Relaxed structures from a DFT study of one Cr atom on free-standing pristine monolayer 1H-WSe2

They can include metastable forms and reference structures, such as a clean host or a free molecule. Learned potentials proposed many of the starting structures, and made any amorphous part.

A slab (CrSe54W27, net moment 4 μB), relaxed in r2SCAN+rVV10:
82
Lattice="14.8463 8.5715 0 -14.8463 8.5715 0 0 0 17" pbc="T T F"
Se -1.651 0.953 5.93
Se -6.606 3.813 5.921
Se -3.303 3.81 5.92
Se -0.003 3.802 5.927
Se 3.3 3.802 5.927
Se 6.6 3.81 5.92
Se -8.255 6.672 5.927
Se -4.951 6.668 5.918
Se -1.651 6.665 5.918
Se 1.648 6.66 5.921
Se 4.948 6.665 5.918
Se 8.249 6.668 5.918
Se 11.552 6.672 5.927
Se -9.898 9.524 5.93
Se -6.598 9.526 5.92
Se -3.299 9.525 5.918
Se 0 9.522 5.921
Se 3.297 9.522 5.92
Se 6.595 9.525 5.918
Se 9.895 9.526 5.92
Se -4.944 12.385 5.921
Se -1.643 12.383 5.927
Se 1.648 12.381 5.93
Se 4.94 12.384 5.927
Se -11.56 6.674 5.954
Se -13.198 9.51 5.954
Se 0.011 15.245 5.954
W -3.306 1.908 7.589
W -0.011 1.905 7.6
W -8.253 4.764 7.591
W -4.953 4.764 7.585
W -1.655 4.763 7.587
W 1.648 4.758 7.591
W 4.952 4.763 7.587
W 8.25 4.764 7.585
W -13.198 7.619 7.635
W -9.893 7.627 7.6
W -6.596 7.622 7.587
W -3.3 7.619 7.583
W -0.002 7.616 7.585
W 3.298 7.616 7.585
W 6.597 7.619 7.583
W 9.893 7.622 7.587
W 13.19 7.627 7.6
W -11.539 10.477 7.6
W -8.243 10.48 7.589
W -4.947 10.478 7.585
W -1.65 10.472 7.587
W 1.648 10.469 7.59
W 4.947 10.472 7.587
W 8.244 10.478 7.585
W -3.297 13.335 7.591
W 0.003 13.325 7.601
W 3.294 13.325 7.601
Se -1.664 0.96 9.269
Se 1.648 0.993 9.298
Se -6.6 3.81 9.252
Se -3.306 3.814 9.253
Se -0.008 3.819 9.259
Se 3.304 3.819 9.259
Se 6.603 3.814 9.253
Se -11.514 6.647 9.299
Se -8.238 6.668 9.259
Se -4.948 6.668 9.251
Se -1.653 6.668 9.251
Se 1.648 6.665 9.252
Se 4.95 6.668 9.251
Se 8.245 6.668 9.251
Se 11.535 6.668 9.259
Se -9.885 9.532 9.269
Se -6.593 9.527 9.253
Se -3.301 9.522 9.251
Se -0.002 9.517 9.254
Se 3.299 9.517 9.254
Se 6.598 9.521 9.251
Se 9.89 9.527 9.253
Se -4.949 12.382 9.252
Se -1.656 12.371 9.259
Se 1.648 12.365 9.269
Se 4.953 12.371 9.26
Se -0.036 15.218 9.298
Cr -13.198 7.62 11.082

A slab (CrSe54W27, net moment 4 μB), relaxed in r2SCAN+rVV10:
82
Lattice="14.8463 8.5715 0 -14.8463 8.5715 0 0 0 17" pbc="T T F"
Se -1.647 0.95 5.845
Se 1.644 0.95 5.845
Se -6.603 3.812 5.827
Se -3.303 3.811 5.828
Se -0.001 3.8 5.84
Se 3.301 3.811 5.828
Se 6.601 3.812 5.827
Se -11.556 6.671 5.84
Se -8.254 6.67 5.83
Se -4.952 6.668 5.826
Se -1.651 6.661 5.83
Se 1.648 6.661 5.83
Se 4.95 6.668 5.826
Se 8.252 6.67 5.83
Se 11.554 6.671 5.84
Se -9.896 9.525 5.828
Se -6.597 9.525 5.826
Se -3.3 9.522 5.826
Se -0.001 9.519 5.827
Se 3.298 9.522 5.826
Se 6.595 9.525 5.826
Se 9.894 9.525 5.828
Se -4.945 12.384 5.83
Se -1.651 12.378 5.828
Se 1.648 12.378 5.828
Se 4.943 12.384 5.83
Se -0.001 15.243 5.845
W -3.31 1.91 7.49
W -0.001 1.903 7.517
W 3.308 1.91 7.489
W -8.252 4.764 7.494
W -4.953 4.765 7.493
W -1.653 4.758 7.499
W 1.651 4.758 7.499
W 4.951 4.765 7.493
W 8.25 4.764 7.494
W -13.199 7.62 7.516
W -9.901 7.623 7.499
W -6.6 7.621 7.493
W -3.301 7.618 7.493
W -0.001 7.616 7.494
W 3.299 7.618 7.493
W 6.598 7.621 7.493
W 9.898 7.624 7.5
W 13.197 7.62 7.517
W -8.245 10.478 7.493
W -4.948 10.476 7.493
W -1.651 10.472 7.493
W 1.649 10.472 7.493
W 4.946 10.476 7.493
W 8.243 10.478 7.493
W -3.295 13.333 7.5
W -0.001 13.322 7.49
W 3.293 13.333 7.499
Se -1.657 0.956 9.19
Se 1.655 0.956 9.19
Se -6.603 3.812 9.159
Se -3.309 3.813 9.163
Se -0.001 3.816 9.174
Se 3.306 3.812 9.163
Se 6.601 3.811 9.159
Se -11.542 6.663 9.174
Se -8.249 6.668 9.161
Se -4.952 6.668 9.159
Se -1.652 6.666 9.161
Se 1.65 6.666 9.161
Se 4.949 6.668 9.159
Se 8.246 6.668 9.161
Se 11.54 6.663 9.175
Se -9.892 9.529 9.163
Se -6.597 9.525 9.159
Se -3.301 9.522 9.159
Se -0.001 9.52 9.159
Se 3.299 9.521 9.159
Se 6.595 9.525 9.159
Se 9.89 9.53 9.163
Se -4.949 12.38 9.161
Se -1.649 12.372 9.163
Se 1.647 12.372 9.163
Se 4.947 12.38 9.161
Se -0.001 15.231 9.19
Cr 14.843 8.571 11.174

A slab (CrSe54W27, net moment 4 μB), relaxed in r2SCAN+rVV10:
82
Lattice="14.8463 8.5715 0 -14.8463 8.5715 0 0 0 17" pbc="T T F"
Se -6.58 3.8 5.919
Se -3.281 3.798 5.928
Se 3.319 3.798 5.929
Se -1.632 6.647 5.926
Se 1.67 6.647 5.926
Se -8.235 6.659 5.92
Se -4.932 6.655 5.919
Se 4.97 6.655 5.919
Se 8.273 6.659 5.92
Se -9.884 9.518 5.926
Se -6.581 9.513 5.917
Se -3.28 9.51 5.917
Se 0.019 9.505 5.92
Se 3.318 9.51 5.917
Se 6.619 9.513 5.917
Se 9.923 9.518 5.926
Se -8.228 12.372 5.919
Se -4.928 12.37 5.917
Se -1.629 12.367 5.919
Se 1.667 12.367 5.919
Se 4.966 12.37 5.917
Se -3.273 15.229 5.926
Se 0.019 15.226 5.929
Se 3.311 15.229 5.926
Se -1.619 0.948 5.952
Se 0.019 3.784 5.952
Se -13.189 9.519 5.952
W -3.286 1.901 7.599
W 0.019 1.893 7.633
W -8.232 4.752 7.584
W -4.936 4.754 7.588
W -1.64 4.751 7.599
W 1.678 4.751 7.599
W 4.973 4.754 7.588
W -9.882 7.61 7.59
W -6.582 7.609 7.584
W -3.284 7.609 7.586
W 0.019 7.603 7.59
W 3.322 7.609 7.586
W 6.62 7.609 7.584
W 9.92 7.61 7.59
W -11.523 10.473 7.599
W -8.226 10.467 7.586
W -4.93 10.465 7.582
W -1.631 10.461 7.584
W 1.669 10.461 7.584
W 4.968 10.465 7.582
W 8.264 10.467 7.586
W -6.576 13.323 7.584
W -3.28 13.318 7.586
W 0.019 13.315 7.588
W 3.318 13.318 7.586
W -1.626 16.17 7.599
W 1.664 16.17 7.599
Se -6.586 3.801 9.252
Se -3.294 3.806 9.268
Se 0.019 3.837 9.297
Se 3.332 3.806 9.268
Se -8.23 6.656 9.251
Se -4.935 6.659 9.252
Se -1.637 6.664 9.258
Se 1.675 6.664 9.258
Se 4.973 6.659 9.252
Se 8.268 6.656 9.251
Se -13.144 9.493 9.297
Se -9.868 9.513 9.258
Se -6.577 9.513 9.25
Se -3.282 9.514 9.25
Se 0.019 9.511 9.251
Se 3.32 9.514 9.25
Se 6.615 9.513 9.25
Se 9.906 9.513 9.258
Se 13.182 9.493 9.297
Se -8.223 12.372 9.252
Se -4.93 12.367 9.25
Se -1.631 12.363 9.252
Se 1.669 12.363 9.252
Se 4.968 12.367 9.25
Se -3.285 15.217 9.258
Se 0.019 15.211 9.268
Se 3.323 15.217 9.258
Cr 0.018 1.894 11.083

A slab (CrSe54W27), relaxed in r2SCAN+rVV10:
82
Lattice="14.8463 8.5715 0 -14.8463 8.5715 0 0 0 17" pbc="T T F"
Se -1.643 0.949 5.848
Se -3.288 3.799 5.847
Se 0.003 3.799 5.847
Se 3.309 3.802 5.829
Se -1.643 6.649 5.842
Se -8.245 6.66 5.829
Se -4.944 6.659 5.83
Se 1.659 6.66 5.829
Se 4.96 6.66 5.829
Se 8.26 6.661 5.832
Se -13.198 9.52 5.842
Se -9.896 9.518 5.832
Se -6.593 9.516 5.827
Se -3.292 9.509 5.832
Se 0.007 9.509 5.832
Se 3.308 9.516 5.827
Se 6.611 9.518 5.832
Se 9.913 9.52 5.842
Se -8.239 12.373 5.827
Se -4.942 12.37 5.828
Se -1.643 12.368 5.829
Se 1.657 12.37 5.828
Se 4.954 12.374 5.827
Se 8.253 12.374 5.83
Se -3.292 15.227 5.829
Se 0.007 15.227 5.829
Se 3.301 15.233 5.832
W 0.006 1.897 7.519
W -4.951 4.759 7.492
W -1.643 4.752 7.519
W 1.667 4.759 7.491
W 4.96 4.755 7.494
W -9.894 7.612 7.496
W -6.595 7.614 7.495
W -3.295 7.607 7.501
W 0.01 7.607 7.501
W 3.31 7.614 7.494
W 6.608 7.612 7.496
W 9.91 7.61 7.501
W -11.542 10.472 7.501
W -8.242 10.469 7.494
W -4.943 10.466 7.495
W -1.643 10.464 7.496
W 1.658 10.466 7.494
W 4.956 10.469 7.494
W 8.256 10.472 7.501
W 11.555 10.469 7.519
W -6.59 13.325 7.494
W -3.293 13.321 7.495
W 0.008 13.321 7.495
W 3.305 13.324 7.494
W 6.601 13.327 7.495
W -1.642 16.171 7.491
W 1.652 16.182 7.501
Se -3.298 3.805 9.192
Se 0.014 3.805 9.192
Se 3.313 3.806 9.164
Se -8.244 6.66 9.16
Se -4.95 6.661 9.165
Se -1.643 6.665 9.176
Se 1.665 6.661 9.164
Se 4.959 6.66 9.16
Se 8.256 6.657 9.162
Se -13.183 9.512 9.176
Se -9.89 9.517 9.162
Se -6.593 9.517 9.161
Se -3.294 9.515 9.162
Se 0.009 9.515 9.162
Se 3.308 9.517 9.161
Se 6.605 9.517 9.162
Se 9.898 9.512 9.176
Se 13.204 9.508 9.192
Se -8.239 12.373 9.161
Se -4.942 12.37 9.161
Se -1.643 12.369 9.16
Se 1.657 12.37 9.161
Se 4.954 12.373 9.161
Se 8.248 12.378 9.165
Se -3.291 15.221 9.165
Se 0.006 15.221 9.165
Se 3.305 15.228 9.162
Cr -1.642 2.853 11.173

A slab (CrSe54W27), relaxed in r2SCAN+rVV10:
82
Lattice="14.8463 8.5715 0 -14.8463 8.5715 0 0 0 17" pbc="T T F"
Se 1.608 6.832 6.732
Se -9.657 9.384 6.717
Se -0.066 3.887 6.829
Se -11.484 6.631 6.841
Se -8.178 6.584 6.823
Se -4.934 6.65 6.828
Se 4.882 6.631 6.836
Se 8.171 6.624 6.835
Se -1.681 6.732 6.803
Se 11.478 6.654 6.849
Se -12.984 9.425 6.799
Se -6.524 9.493 6.83
Se -3.295 9.549 6.827
Se 6.513 9.486 6.827
Se 9.719 9.457 6.778
Se 12.967 9.468 6.771
Se -0.036 9.588 6.832
Se 3.263 9.557 6.832
Se -8.277 12.342 6.835
Se 8.224 12.333 6.829
Se -4.978 12.378 6.823
Se -1.674 12.425 6.832
Se 1.624 12.417 6.838
Se 4.938 12.361 6.822
Se -0.015 15.289 6.835
Se 3.221 3.731 6.906
Se -3.365 3.777 6.869
Cr -0.972 2.188 8.5
W 1.409 2.618 8.5
W -4.991 4.75 8.5
W 4.925 4.729 8.5
W -1.712 4.89 8.5
W 1.574 5.131 8.5
W -9.773 7.563 8.5
W -6.561 7.583 8.5
W -3.304 7.647 8.5
W 6.52 7.586 8.5
W 9.794 7.606 8.5
W 13.14 7.617 8.5
W -0.033 7.682 8.5
W 3.245 7.65 8.5
W -11.144 10.157 8.5
W -8.176 10.416 8.5
W 8.156 10.42 8.5
W 11.281 10.358 8.5
W -4.926 10.485 8.5
W -1.673 10.525 8.5
W 1.618 10.513 8.5
W 4.907 10.476 8.5
W -6.638 13.294 8.5
W -3.349 13.327 8.5
W 3.314 13.315 8.5
W 6.598 13.275 8.5
W -0.029 13.384 8.5
W 1.687 16.125 8.5
Se 3.221 3.731 10.095
Se -3.365 3.777 10.132
Se -0.066 3.887 10.172
Se -11.484 6.631 10.159
Se -8.178 6.584 10.177
Se -4.934 6.65 10.172
Se 4.882 6.631 10.164
Se 8.171 6.624 10.165
Se -1.681 6.733 10.198
Se 11.478 6.654 10.151
Se -12.984 9.425 10.201
Se -6.524 9.493 10.169
Se -3.295 9.549 10.173
Se 6.513 9.486 10.173
Se 9.719 9.457 10.222
Se 12.967 9.468 10.23
Se -0.036 9.588 10.169
Se 3.263 9.557 10.168
Se -8.276 12.342 10.165
Se 8.224 12.333 10.171
Se -4.978 12.378 10.177
Se -1.674 12.425 10.168
Se 1.624 12.417 10.162
Se 4.938 12.361 10.178
Se -0.015 15.289 10.165
Se 1.608 6.832 10.268
Se -9.657 9.384 10.283

A slab (CrSe54W27), relaxed in r2SCAN+rVV10:
82
Lattice="14.8463 8.5715 0 -14.8463 8.5715 0 0 0 17" pbc="T T F"
Se 12.78 9.273 6.47
Se -3.308 3.852 6.926
Se 9.73 9.465 6.883
Se -3.425 15.109 6.884
Se 0.04 15.195 6.926
Se -11.497 6.637 7.022
Se -8.222 6.623 7.015
Se 8.145 6.598 6.976
Se -4.949 6.662 6.992
Se -1.642 6.712 7.022
Se 1.637 6.795 7.002
Se -9.785 9.435 7.002
Se -6.59 9.495 7.03
Se -3.311 9.522 6.992
Se 3.286 9.532 7.03
Se 6.526 9.475 6.983
Se -0.017 9.555 7.015
Se -5.019 12.33 6.983
Se 8.223 12.35 6.958
Se -1.681 12.362 6.959
Se 1.653 12.369 6.993
Se 4.949 12.358 6.992
Se 6.515 3.763 7.065
Se -0.024 3.869 7.078
Se 4.875 6.604 7.065
Se -13.151 9.459 7.079
Se 3.155 3.717 7.283
Cr -0.565 1.571 7.974
W 11.463 10.412 8.447
W -1.739 16.136 8.448
W -4.963 4.721 8.617
W 9.835 7.574 8.571
W 8.193 10.437 8.618
W -3.352 13.292 8.619
W -0.035 13.328 8.618
W -1.712 4.819 8.686
W -9.832 7.565 8.718
W -6.58 7.579 8.683
W -3.307 7.633 8.667
W 6.55 7.591 8.675
W -0.006 7.689 8.717
W 3.277 7.663 8.735
W -8.213 10.421 8.735
W -4.945 10.459 8.675
W -1.678 10.499 8.66
W 1.632 10.498 8.683
W 4.943 10.475 8.674
W -6.639 13.291 8.675
W 3.315 13.306 8.667
W 6.611 13.284 8.66
W 1.675 16.094 8.687
W 4.931 4.742 8.779
W 1.576 5.146 8.837
W -11.244 10.207 8.837
W 1.292 2.642 8.963
Se -1.606 0.968 9.995
Se -3.323 3.7 10.233
Se 11.526 6.676 10.216
Se 9.903 9.488 10.216
Se -0.099 15.259 10.234
Se -4.932 6.605 10.32
Se 8.243 6.655 10.305
Se -3.3 9.53 10.342
Se 6.594 9.504 10.33
Se 8.265 12.321 10.304
Se -4.961 12.373 10.331
Se -1.685 12.411 10.305
Se 1.613 12.413 10.321
Se 4.961 12.363 10.342
Se -8.19 6.577 10.358
Se -1.693 6.714 10.355
Se 4.942 6.677 10.396
Se -6.53 9.476 10.365
Se -0.041 9.605 10.358
Se 3.3 9.593 10.365
Se -8.235 12.356 10.396
Se 3.326 15.163 10.356
Se 3.283 3.791 10.452
Se -0.054 4.045 10.53
Se 1.641 6.91 10.53
Se -13.012 9.346 10.53
Se -9.684 9.381 10.53

A slab (CrSe54W27), relaxed in r2SCAN+rVV10:
82
Lattice="14.8463 8.5715 0 -14.8463 8.5715 0 0 0 17" pbc="T T F"
Cr 0 17.14 5.827
Se -1.657 0.955 7.806
Se 1.655 0.956 7.806
Se -6.603 3.811 7.84
Se -3.309 3.813 7.835
Se -0.001 3.817 7.822
Se 3.307 3.813 7.834
Se 6.601 3.811 7.84
Se -11.541 6.662 7.823
Se -8.248 6.668 7.838
Se -4.952 6.668 7.839
Se -1.652 6.666 7.838
Se 1.65 6.666 7.838
Se 4.95 6.668 7.839
Se 8.246 6.668 7.838
Se 11.54 6.662 7.823
Se -9.891 9.529 7.834
Se -6.597 9.524 7.839
Se -3.301 9.521 7.839
Se -0.001 9.52 7.84
Se 3.299 9.521 7.839
Se 6.595 9.524 7.839
Se 9.889 9.529 7.835
Se -4.949 12.379 7.838
Se -1.649 12.371 7.835
Se 1.648 12.371 7.835
Se 4.947 12.379 7.838
Se -0.001 15.23 7.806
W -3.309 1.91 9.507
W -0.001 1.903 9.479
W 3.308 1.91 9.507
W -8.252 4.763 9.504
W -4.953 4.764 9.505
W -1.653 4.758 9.498
W 1.652 4.758 9.498
W 4.951 4.764 9.505
W 8.25 4.763 9.504
W -13.199 7.619 9.48
W -9.9 7.623 9.498
W -6.6 7.62 9.506
W -3.301 7.617 9.506
W -0.001 7.615 9.504
W 3.299 7.617 9.506
W 6.598 7.62 9.506
W 9.898 7.623 9.498
W 13.197 7.619 9.48
W -8.245 10.477 9.505
W -4.948 10.476 9.506
W -1.651 10.471 9.506
W 1.649 10.471 9.506
W 4.946 10.476 9.506
W 8.243 10.477 9.505
W -3.295 13.332 9.498
W -0.001 13.321 9.508
W 3.294 13.332 9.498
Se -1.646 0.949 11.151
Se 1.644 0.949 11.15
Se -6.603 3.811 11.171
Se -3.302 3.81 11.17
Se -0.001 3.799 11.157
Se 3.3 3.81 11.17
Se 6.601 3.811 11.171
Se -11.556 6.671 11.157
Se -8.255 6.669 11.168
Se -4.952 6.667 11.173
Se -1.65 6.66 11.168
Se 1.648 6.66 11.168
Se 4.95 6.667 11.173
Se 8.253 6.669 11.168
Se 11.555 6.671 11.157
Se -9.897 9.525 11.17
Se -6.598 9.525 11.173
Se -3.3 9.521 11.173
Se -0.001 9.519 11.171
Se 3.298 9.521 11.173
Se 6.596 9.525 11.173
Se 9.895 9.525 11.17
Se -4.944 12.384 11.168
Se -1.65 12.378 11.17
Se 1.649 12.378 11.17
Se 4.942 12.384 11.168
Se -0.001 15.243 11.151

A slab (CrSe54W27, net moment 4 μB), relaxed in r2SCAN+rVV10:
82
Lattice="14.8463 8.5715 0 -14.8463 8.5715 0 0 0 17" pbc="T T F"
Se -1.648 0.954 5.846
Se 1.643 0.954 5.841
Se -3.293 3.804 5.846
Se -0.002 3.804 5.846
Se 3.304 3.808 5.829
Se -8.25 6.666 5.828
Se -4.949 6.665 5.829
Se -1.648 6.654 5.841
Se 1.654 6.665 5.829
Se 4.955 6.666 5.828
Se 8.255 6.667 5.831
Se -9.901 9.524 5.831
Se -6.598 9.522 5.827
Se -3.297 9.515 5.831
Se 0.002 9.515 5.831
Se 3.303 9.522 5.827
Se 6.606 9.524 5.831
Se 9.908 9.526 5.841
Se -8.244 12.379 5.827
Se -4.947 12.376 5.827
Se -1.647 12.373 5.828
Se 1.652 12.376 5.827
Se 4.949 12.379 5.827
Se 8.248 12.38 5.829
Se -3.297 15.232 5.829
Se 0.002 15.232 5.829
Se 3.296 15.238 5.831
W -3.296 1.902 7.518
W 0.001 1.902 7.518
W 3.299 1.906 7.5
W -4.957 4.765 7.491
W -1.648 4.757 7.518
W 1.661 4.764 7.49
W 4.955 4.761 7.494
W -9.899 7.618 7.495
W -6.6 7.619 7.494
W -3.3 7.612 7.501
W 0.005 7.612 7.501
W 3.305 7.619 7.494
W 6.603 7.618 7.495
W 9.904 7.616 7.5
W -8.247 10.475 7.494
W -4.948 10.472 7.494
W -1.647 10.47 7.495
W 1.653 10.472 7.494
W 4.951 10.475 7.494
W 8.252 10.478 7.5
W -6.595 13.33 7.494
W -3.298 13.326 7.494
W 0.003 13.326 7.494
W 3.299 13.33 7.494
W 6.596 13.332 7.494
W -1.648 16.176 7.491
W 1.647 16.187 7.5
Se -6.603 3.812 9.164
Se -3.303 3.81 9.191
Se 0.008 3.81 9.191
Se 3.308 3.812 9.164
Se -8.25 6.666 9.16
Se -4.955 6.667 9.164
Se -1.648 6.67 9.175
Se 1.66 6.667 9.164
Se 4.954 6.666 9.16
Se 8.251 6.662 9.161
Se -13.189 9.517 9.175
Se -9.895 9.523 9.161
Se -6.598 9.523 9.16
Se -3.299 9.52 9.162
Se 0.004 9.52 9.162
Se 3.303 9.522 9.16
Se 6.6 9.523 9.162
Se 9.894 9.517 9.175
Se 13.199 9.514 9.191
Se -8.244 12.379 9.16
Se -4.947 12.376 9.16
Se -1.647 12.374 9.16
Se 1.652 12.376 9.16
Se 4.948 12.379 9.16
Se -3.296 15.226 9.164
Se 0.001 15.226 9.164
Se 3.3 15.234 9.161
Cr -1.648 2.854 11.173

A slab (CrSe54W27), relaxed in r2SCAN+rVV10:
82
Lattice="14.8463 8.5715 0 -14.8463 8.5715 0 0 0 17" pbc="T T F"
Se -1.645 0.979 5.476
Se 1.667 0.973 5.574
Se -6.597 3.834 5.634
Se -3.305 3.829 5.577
Se 0.014 3.829 5.576
Se 3.307 3.834 5.633
Se 6.606 3.829 5.647
Se -11.543 6.683 5.634
Se -8.241 6.688 5.647
Se -4.946 6.682 5.647
Se -1.646 6.69 5.637
Se 1.655 6.683 5.646
Se 4.95 6.689 5.646
Se 8.252 6.683 5.633
Se 11.582 6.699 5.614
Se -9.886 9.545 5.638
Se 6.595 9.545 5.638
Se 9.887 9.545 5.574
Se -4.936 12.406 5.649
Se -1.645 12.403 5.648
Se 1.645 12.406 5.649
Se 4.949 12.401 5.648
Se -0.027 15.271 5.615
Se -6.588 9.545 5.657
Se -3.294 9.546 5.654
Se 0.003 9.546 5.654
Se 3.297 9.545 5.657
W -3.245 1.881 7.182
W -0.046 1.882 7.182
W 13.2 7.767 7.244
W 3.287 1.923 7.284
W -1.645 4.741 7.259
W -8.243 4.781 7.309
W -4.931 4.758 7.292
W 1.64 4.758 7.292
W 4.952 4.781 7.308
W 8.258 4.787 7.309
W -9.899 7.642 7.304
W -6.591 7.633 7.318
W -3.294 7.63 7.311
W 0.004 7.63 7.311
W 3.3 7.633 7.317
W 6.608 7.642 7.304
W -13.22 7.658 7.268
W 9.929 7.658 7.268
W -8.246 10.497 7.315
W -4.939 10.503 7.321
W -1.646 10.5 7.319
W 1.648 10.503 7.321
W 4.955 10.497 7.315
W 8.268 10.494 7.284
W -3.283 13.378 7.304
W -0.008 13.378 7.304
W 3.297 13.359 7.31
Se 1.571 0.977 8.918
Se -3.242 3.731 8.929
Se -0.047 3.732 8.928
Se 11.598 6.775 8.937
Se 9.984 9.548 8.918
Se -0.043 15.347 8.937
Se -6.582 3.817 8.962
Se 3.291 3.817 8.961
Se 6.605 3.835 8.976
Se -1.645 6.641 8.953
Se -11.575 6.708 8.956
Se -8.251 6.686 8.976
Se -4.934 6.658 8.973
Se 1.643 6.658 8.972
Se 4.96 6.686 8.975
Se 8.283 6.707 8.955
Se -9.918 9.547 8.967
Se -6.594 9.544 8.982
Se -3.292 9.537 8.982
Se 0.001 9.537 8.982
Se 3.303 9.544 8.982
Se 6.627 9.547 8.967
Se -4.931 12.425 8.978
Se -1.646 12.422 8.977
Se 1.64 12.425 8.978
Se 4.95 12.406 8.976
Cr -1.645 1.308 9.465
Se 13.2 8.987 11.524

A slab (CrSe54W27, net moment 4 μB), relaxed in r2SCAN+rVV10:
82
Lattice="14.8463 8.5715 0 -14.8463 8.5715 0 0 0 17" pbc="T T F"
Cr -0.003 1.886 5.918
Se -3.316 3.799 7.731
Se -0.003 3.83 7.702
Se 3.31 3.799 7.731
Se -8.252 6.649 7.748
Se 8.246 6.649 7.748
Se -4.957 6.653 7.747
Se -1.659 6.657 7.741
Se 1.653 6.657 7.741
Se 4.952 6.652 7.747
Se -13.166 9.486 7.702
Se -9.889 9.506 7.741
Se -6.599 9.507 7.749
Se -3.304 9.507 7.749
Se -0.003 9.504 7.748
Se 3.298 9.507 7.749
Se 6.593 9.507 7.749
Se 9.884 9.506 7.741
Se 13.16 9.486 7.703
Se -8.244 12.365 7.747
Se -4.952 12.36 7.749
Se -1.653 12.356 7.747
Se 1.648 12.356 7.747
Se 4.946 12.36 7.749
Se 8.239 12.365 7.747
Se -3.307 15.21 7.741
Se -0.003 15.204 7.731
Se 3.301 15.21 7.741
W -0.003 1.887 9.366
W -4.957 4.747 9.411
W -1.662 4.744 9.4
W 1.656 4.744 9.4
W 4.952 4.747 9.411
W -9.904 7.603 9.409
W -6.604 7.603 9.415
W -3.306 7.602 9.413
W -0.003 7.597 9.409
W 3.3 7.602 9.413
W 6.598 7.603 9.415
W 9.898 7.603 9.409
W -11.545 10.466 9.4
W -8.248 10.46 9.413
W -4.952 10.458 9.417
W -1.653 10.455 9.415
W 1.647 10.455 9.415
W 4.946 10.458 9.417
W 8.242 10.46 9.413
W 11.539 10.466 9.4
W -6.598 13.316 9.415
W -3.302 13.311 9.413
W -0.003 13.309 9.411
W 3.296 13.311 9.413
W 6.592 13.316 9.415
W -1.648 16.163 9.4
W 1.642 16.164 9.4
Se -0.003 3.778 11.047
Se -13.211 9.512 11.047
Se 13.206 9.512 11.047
Se -3.303 3.791 11.071
Se 3.297 3.791 11.07
Se -4.954 6.648 11.08
Se -1.654 6.64 11.073
Se 1.648 6.64 11.073
Se 4.949 6.648 11.08
Se -8.257 6.652 11.079
Se 8.251 6.652 11.079
Se -9.906 9.511 11.073
Se -6.603 9.507 11.082
Se -3.302 9.504 11.082
Se -0.003 9.498 11.079
Se 3.296 9.503 11.082
Se 6.597 9.507 11.082
Se 9.9 9.511 11.073
Se -8.25 12.365 11.08
Se -4.95 12.364 11.082
Se -1.651 12.361 11.08
Se 1.645 12.36 11.08
Se 4.944 12.363 11.082
Se 8.244 12.365 11.08
Se -3.295 15.222 11.073
Se -0.003 15.219 11.071
Se 3.289 15.222 11.073
